Relaxed structures from a DFT study of an O vacancy near the interface of SiO2 on 4H-SiC(1-100)

They can include metastable forms and reference structures, such as a clean host or a free molecule. Learned potentials proposed many of the starting structures, and made any amorphous part.

A periodic cell (C160H8O137Si224, charge +2), relaxed in HSE06:
529
Lattice="12.3112 10.0772 0 -12.3112 10.0772 0 -0.1149 0.7693 25.09" pbc="T T T"
Si -4.683 5.178 0.173
Si 4.528 5.287 0.182
C -4.548 7.111 0.204
C 7.773 7.077 0.209
C -7.712 7.185 0.158
C 1.519 7.177 0.249
C 4.626 7.191 0.173
H -9.323 10.035 0.204
H 3.065 10.029 0.194
Si -4.686 15.26 0.178
Si 4.527 15.337 0.185
Si -1.548 5.144 0.346
Si 1.492 5.287 0.329
Si 1.488 15.367 0.329
C 1.486 17.255 0.252
C -1.552 7.043 0.373
Si -1.546 15.225 0.356
C -1.566 17.112 0.378
Si 3.018 2.794 1.133
C -3.154 4.555 1.121
Si -6.161 7.725 1.072
Si -9.268 7.751 1.146
Si 3.081 7.761 1.148
Si 6.179 7.776 1.071
Si 6.11 12.769 1.147
Si 3.045 12.862 1.132
C -3.156 14.61 1.111
C -6.23 14.665 1.06
C 6.085 14.665 1.055
Si -0.014 2.646 1.167
Si -3.121 2.7 1.232
C -0.004 4.536 1.18
C 3.044 4.676 1.198
Si -3.08 7.698 1.228
Si 0 7.747 1.189
Si 9.22 7.76 1.211
C -9.275 9.626 1.222
C -6.171 9.629 1.195
C -3.118 9.61 1.19
C -0.025 9.637 1.208
C 3.067 9.629 1.217
C 6.18 9.657 1.174
C 9.199 9.654 1.192
Si 0.025 12.745 1.18
Si -6.214 12.815 1.187
Si -3.144 12.786 1.227
C -0.002 14.616 1.192
C 3.041 14.754 1.198
Si -0.032 17.835 1.201
C -0.074 19.713 1.208
C 1.534 2.086 2.04
Si 4.614 10.282 2.04
C -1.57 12.147 2.032
C -7.757 12.175 2.009
C 4.564 12.183 2.013
C -1.563 2.084 2.077
Si -10.828 10.272 2.067
Si -7.781 10.285 2.115
Si -4.653 10.287 2.093
Si -1.516 10.262 2.132
Si 1.545 10.272 2.081
Si 7.675 10.269 2.102
Si 10.724 10.265 2.108
C -4.68 12.165 2.06
C 1.549 12.164 2.051
C 7.643 12.168 2.074
Si -6.197 5.208 2.885
Si -3.126 5.2 2.923
Si 6.115 5.23 2.892
C -6.166 7.115 2.863
C -0.014 7.1 2.945
C 3.065 7.138 2.93
C 6.157 7.12 2.865
Si -3.126 15.29 2.919
C 3.055 17.214 2.928
Si -0.022 5.196 2.955
Si 3.05 5.253 2.962
C -3.099 7.1 2.967
Si -0.02 15.282 2.963
Si 3.05 15.324 2.963
C -3.098 17.181 2.954
C -0.022 17.178 2.955
Si -1.566 2.702 3.841
Si 1.513 2.708 3.826
C -4.663 4.594 3.803
C -1.579 4.591 3.817
C 1.516 4.597 3.847
C 4.592 4.601 3.81
Si -7.712 7.737 3.804
Si -4.647 7.727 3.821
Si -1.55 7.717 3.848
Si 1.525 7.742 3.838
Si 7.672 7.738 3.823
Si 4.612 7.755 3.797
C -10.811 9.634 3.835
C -7.718 9.631 3.84
C -4.641 9.623 3.826
C 1.514 9.632 3.84
C 4.606 9.643 3.815
Si -7.74 12.796 3.821
Si -4.656 12.791 3.844
Si -1.567 12.783 3.831
Si 1.527 12.787 3.832
Si 4.58 12.785 3.808
Si 7.658 12.78 3.837
C -4.661 14.67 3.799
C -1.581 14.663 3.81
C 4.591 14.678 3.812
Si -1.561 17.81 3.848
Si 1.512 17.823 3.84
C -1.568 9.612 3.855
C 7.676 9.625 3.853
C 10.739 9.621 3.86
C 1.517 14.674 3.85
Si -0.034 0.184 4.735
C -0.026 2.081 4.712
Si -9.277 10.263 4.727
Si -6.181 10.266 4.723
Si -3.105 10.259 4.735
Si -0.015 10.262 4.736
Si 3.063 10.262 4.716
Si 6.134 10.264 4.719
Si 9.208 10.26 4.743
C -9.264 12.157 4.702
C -6.194 12.157 4.687
C -3.107 12.154 4.703
C -0.03 12.156 4.698
C 3.052 12.157 4.706
C 6.119 12.158 4.693
C 9.205 12.157 4.718
Si -4.65 5.224 5.591
Si -1.572 5.222 5.602
Si 1.507 5.226 5.625
Si 4.591 5.23 5.594
C -7.713 7.121 5.579
C -4.643 7.119 5.588
C -1.56 7.114 5.611
C 1.515 7.119 5.612
C 4.602 7.124 5.576
C 7.671 7.117 5.592
Si -4.648 15.306 5.592
Si -1.573 15.302 5.6
Si 1.509 15.304 5.627
Si 4.591 15.3 5.594
C -1.563 17.19 5.611
C 1.513 17.197 5.614
Si -0.035 2.707 6.489
C -3.105 4.596 6.48
C -0.042 4.596 6.497
C 3.055 4.596 6.495
Si -6.177 7.742 6.48
Si -3.101 7.741 6.492
Si -0.026 7.739 6.509
Si 3.063 7.741 6.49
Si 6.137 7.746 6.48
C -9.265 9.629 6.488
C -6.175 9.631 6.478
C -3.097 9.631 6.493
C -0.029 9.629 6.496
C 3.051 9.63 6.484
C 6.135 9.632 6.483
C 9.216 9.631 6.505
Si -9.269 12.785 6.48
Si -6.185 12.784 6.466
Si -3.099 12.784 6.493
Si -0.036 12.785 6.484
Si 3.047 12.782 6.478
Si 6.128 12.78 6.464
Si 9.211 12.782 6.495
C -6.188 14.669 6.462
C -3.105 14.67 6.477
C -0.043 14.672 6.494
C 3.055 14.673 6.497
C 6.124 14.669 6.464
Si -3.102 17.821 6.496
Si -0.031 17.819 6.51
Si 3.057 17.817 6.493
C -0.031 19.707 6.501
C -7.721 12.155 7.321
C -4.644 12.156 7.344
C 1.495 12.156 7.349
C 4.591 12.155 7.325
C -1.56 2.088 7.394
C 1.497 2.079 7.355
Si -10.808 10.262 7.384
Si -7.721 10.261 7.359
Si -4.636 10.264 7.373
Si -1.559 10.267 7.396
Si 1.51 10.262 7.379
Si 4.594 10.26 7.36
Si 7.675 10.264 7.376
Si 10.751 10.267 7.401
C -1.561 12.164 7.387
C 7.666 12.157 7.351
C -6.166 7.117 8.241
C 6.146 7.117 8.242
Si -6.188 15.303 8.236
Si 6.123 15.301 8.236
Si -3.102 5.228 8.264
Si -0.05 5.226 8.284
Si 3.054 5.224 8.286
C -3.1 7.122 8.262
C -0.037 7.119 8.286
C 3.063 7.117 8.269
Si -3.101 15.306 8.263
Si -0.051 15.303 8.283
Si 3.054 15.299 8.286
C -3.1 17.198 8.265
C -0.038 17.195 8.287
C 3.062 17.194 8.271
Si 1.486 2.698 9.127
C -4.654 4.596 9.091
C 1.489 4.588 9.145
Si -7.689 7.731 9.143
Si -4.635 7.749 9.149
Si 4.623 7.732 9.144
C -7.713 9.616 9.116
C -4.628 9.634 9.136
C 4.598 9.616 9.119
C 7.683 9.634 9.141
Si -7.717 12.783 9.079
Si -4.646 12.787 9.119
Si 1.486 12.775 9.124
Si 4.594 12.782 9.079
Si 7.665 12.785 9.121
C -4.654 14.672 9.089
C 1.488 14.664 9.143
Si -1.559 2.714 9.186
C -1.584 4.606 9.207
C 4.609 4.594 9.161
Si -1.581 7.748 9.183
Si 1.514 7.743 9.154
Si 7.676 7.749 9.151
C -10.81 9.629 9.154
C -1.554 9.638 9.168
C 1.501 9.629 9.151
C 10.757 9.638 9.174
Si -1.559 12.791 9.183
C -1.584 14.682 9.205
C 4.609 14.671 9.162
Si -1.581 17.826 9.186
Si 1.512 17.82 9.155
C -9.258 12.124 9.903
C -6.2 12.148 9.947
C 3.051 12.123 9.902
C 6.111 12.147 9.95
Si -9.25 10.227 10.006
Si 3.061 10.227 10.006
Si -6.181 10.266 9.987
Si -3.093 10.276 10.042
Si 6.13 10.265 9.99
Si 9.217 10.276 10.045
C -3.115 12.158 10.01
C 9.196 12.158 10.014
C -0.014 2.098 10.102
Si -0.022 10.271 10.082
C -0.015 12.174 10.099
Si -0.024 20.348 10.086
Si -4.664 5.235 10.839
Si -4.663 15.313 10.838
Si 1.48 5.235 10.915
C -7.645 7.114 10.923
C -4.631 7.135 10.927
C 1.517 7.126 10.926
C 4.667 7.114 10.924
C 7.681 7.135 10.929
Si 1.48 15.312 10.914
C 1.517 17.203 10.927
Si 4.648 5.221 10.976
Si -1.596 5.258 11.017
C -1.602 7.152 10.985
Si -1.596 15.335 11.016
Si 4.648 15.297 10.976
C -1.602 17.228 10.987
Si -9.276 12.777 11.602
Si 3.034 12.776 11.601
C 3.033 4.588 11.732
C -6.172 9.681 11.748
Si -6.244 12.755 11.703
Si 6.067 12.754 11.703
C 3.032 14.664 11.731
C -3.194 4.567 11.776
Si 3.11 7.697 11.768
Si -6.136 7.807 11.822
Si -0.032 7.762 11.803
Si 6.176 7.807 11.825
C -9.235 9.569 11.783
C 3.075 9.569 11.784
C -3.089 9.698 11.827
C 6.139 9.68 11.752
C 9.222 9.698 11.831
Si -3.102 12.764 11.784
Si 9.209 12.765 11.787
C -6.104 14.627 11.843
C -3.193 14.642 11.774
C 6.206 14.627 11.843
Si -0.032 17.84 11.804
Si 3.11 17.773 11.768
Si -0.013 2.753 11.919
C -0.047 4.649 11.92
Si -3.139 7.822 11.865
C -0.018 9.626 11.876
Si -0.013 12.829 11.918
C -0.048 14.726 11.92
Si -3.139 17.899 11.869
C -0.019 19.704 11.878
C 1.615 2.052 12.643
Si -7.718 10.281 12.639
Si 4.592 10.281 12.64
C 1.614 12.127 12.644
C -7.796 12.171 12.577
C -4.708 12.201 12.622
C 4.514 12.17 12.576
C 7.603 12.202 12.625
C -1.576 2.089 12.704
Si -10.74 10.223 12.681
Si 1.572 10.221 12.684
Si -4.662 10.336 12.658
Si 7.648 10.336 12.662
C -1.576 12.165 12.702
Si -1.549 10.294 12.784
Si 10.762 10.295 12.787
O -3.621 4.946 13.127
O -3.619 15.022 13.125
O 3.28 6.925 13.218
O 3.281 17 13.217
O -0.08 7.101 13.301
O -0.078 17.179 13.301
Si 2.985 5.336 13.438
O -5.927 7.508 13.447
Si 2.984 15.411 13.437
O 6.385 7.508 13.451
O -3.343 7.57 13.493
Si -5.158 14.525 13.507
Si 7.151 14.526 13.508
O -3.343 17.648 13.497
Si 0.078 5.508 13.609
Si 0.078 15.585 13.609
H -1.643 2.478 13.729
H -1.645 12.555 13.727
O 2.122 2.528 13.921
O 2.122 12.604 13.921
O -4.997 12.913 13.859
O 7.311 12.915 13.861
H -7.677 9.828 14.043
H 4.631 9.829 14.045
Si -8.551 12.858 14.112
Si 3.762 12.857 14.111
O 1.56 5.249 14.178
O -10.577 9.712 14.207
O -4.703 9.73 14.171
O 1.736 9.71 14.211
O 7.608 9.731 14.174
O 1.56 15.326 14.178
O 3.998 4.405 14.308
Si -4.657 8.105 14.32
Si 7.655 8.106 14.324
O 3.997 14.481 14.307
O -1.489 9.835 14.356
O 10.822 9.839 14.359
O -5.687 5.125 14.839
O -0.922 5.091 14.803
O -5.68 15.198 14.842
O -0.924 15.173 14.803
O -8.122 12.17 15.481
O 4.197 12.165 15.476
Si 1.767 9.005 15.662
O 2.792 17.825 15.747
Si 1.763 19.085 15.656
O 2.792 7.742 15.756
O -4.658 7.834 15.913
O 7.654 7.837 15.918
Si -1.123 9.424 15.884
Si -1.124 19.505 15.888
O 0.239 8.541 15.956
O 0.237 18.618 15.954
Si -0.967 4.693 16.369
Si -0.968 14.771 16.368
Si -6.2 15.243 16.368
Si 6.107 15.244 16.365
O -1.289 3.111 16.462
O -7.235 6.417 16.463
O 5.08 6.414 16.46
O -1.29 13.187 16.452
O -2.355 8.69 16.599
O -2.356 18.774 16.602
O -10.021 10.111 16.732
O 2.294 10.105 16.741
Si -8.324 7.533 16.833
Si 3.993 7.53 16.838
O -0.804 10.707 16.791
O 11.518 10.711 16.792
Si -8.108 12.924 16.913
Si 4.206 12.918 16.908
O -6.818 13.867 16.95
O 5.489 13.87 16.949
O 2.964 3.863 17.113
O 0.459 4.938 17.134
O -2.171 5.467 17.097
O -7.687 9.029 17.099
O 4.632 9.027 17.092
O 2.96 13.93 17.096
O 0.459 15.01 17.134
O -2.17 15.54 17.103
O -4.877 5.272 17.228
Si -3.806 8.361 17.222
Si 8.504 8.371 17.228
O -4.874 15.346 17.234
Si -0.61 2.046 17.47
Si -0.615 12.123 17.461
O 0.937 2.436 17.718
Si -8.721 10.161 17.705
Si 3.6 10.156 17.709
O 0.931 12.507 17.717
Si 1.536 3.936 17.839
Si 1.537 14.004 17.831
O -8.12 11.652 17.921
O 4.195 11.65 17.918
Si -3.514 5.544 17.992
O -4.535 9.648 17.953
O 7.777 9.655 17.958
Si -3.512 15.627 17.997
O 3.277 7.114 18.236
O 3.256 17.193 18.225
O -3.648 7.152 18.324
O -3.645 17.233 18.325
O -1.271 2.148 18.934
O -1.284 12.229 18.924
O -3.44 4.384 19.143
O -9.139 9.618 19.177
O 3.196 9.614 19.183
O -3.438 14.468 19.154
O 1.796 4.348 19.381
O 1.811 14.411 19.371
Si -9.007 8.044 19.548
Si -4.307 10.226 19.478
Si 8 10.226 19.491
Si 3.322 8.041 19.563
O -2.744 9.8 19.64
O 9.567 9.815 19.643
O -4.434 11.881 19.779
O 7.873 11.887 19.784
O -7.54 7.812 20.184
O 4.774 7.794 20.218
Si -3.76 13.348 20.301
Si 8.551 13.349 20.304
O 2.038 7.661 20.446
O -0.672 8.166 20.414
O -0.638 18.258 20.351
Si -1.04 2.18 20.532
O 6.993 9.331 20.457
O -5.32 9.351 20.463
Si -1.037 12.263 20.517
O 2.055 17.727 20.465
Si -1.662 9.413 20.764
Si -1.656 19.475 20.751
Si 1.199 4.35 20.876
Si 1.202 14.429 20.861
O 0.186 3.102 21.029
Si -6.223 8.105 21.048
O -0.786 10.748 21.05
O 0.186 13.182 21.017
O 0.39 15.828 21.044
O -2.417 2.818 21.088
O 0.399 5.755 21.086
Si 0.594 7.364 21.083
Si 6.109 8.084 21.07
O 11.516 10.741 21.061
O -2.419 12.88 21.09
Si 0.587 17.436 21.057
O -5.411 6.714 21.24
O 6.936 6.688 21.23
O -4.532 14.263 21.444
O 7.795 14.305 21.431
O 2.432 4.147 21.953
O 9.676 8.983 21.963
O -2.667 9.094 21.999
O 2.422 14.233 21.95
Si -4.537 5.687 22.151
Si -4.52 15.737 22.155
O -3.134 6.527 22.396
O -3.082 16.508 22.378
O -6.796 8.419 22.537
O 0.623 7.919 22.596
O 5.564 8.354 22.565
O 0.581 17.959 22.579
Si -2.975 7.985 23.093
O -9.411 8.892 23.103
O 2.993 8.888 23.099
Si -2.935 17.977 23.081
Si 2.747 4.51 23.493
Si 2.737 14.587 23.493
Si 1.476 8.761 23.648
Si -7.892 8.853 23.599
Si 4.518 8.918 23.625
Si 1.366 18.841 23.649
O -5.029 5.508 23.702
O -11.537 10.291 23.708
O 0.935 10.319 23.712
O -7.501 10.503 23.713
O -5.011 15.544 23.713
O 4.096 5.417 23.769
O 4.964 10.492 23.765
O 4.085 15.504 23.762
O 1.465 5.411 23.927
O 8.013 8.25 23.936
O 10.498 10.947 23.914
O -1.622 10.975 23.897
O 7.649 10.982 23.879
O 1.456 15.498 23.925
H -1.609 5.52 24.019
O -4.329 8.431 23.967
H -1.598 15.568 24.039
O -1.698 8.171 24.075
O -1.661 18.193 24.067
Si -0.326 1.034 24.579
O 2.89 3.259 24.576
Si -0.117 11.134 24.599
Si 6.176 11.197 24.569
Si 9.073 11.286 24.615
O 2.866 13.348 24.577
O -6.365 12.809 24.744
O -0.077 2.648 24.782
Si -6.668 11.261 24.788
Si -2.858 11.302 24.805
O -3.334 12.814 24.782
O -0.005 12.754 24.785
O 5.963 12.805 24.76
O 9.086 12.907 24.824
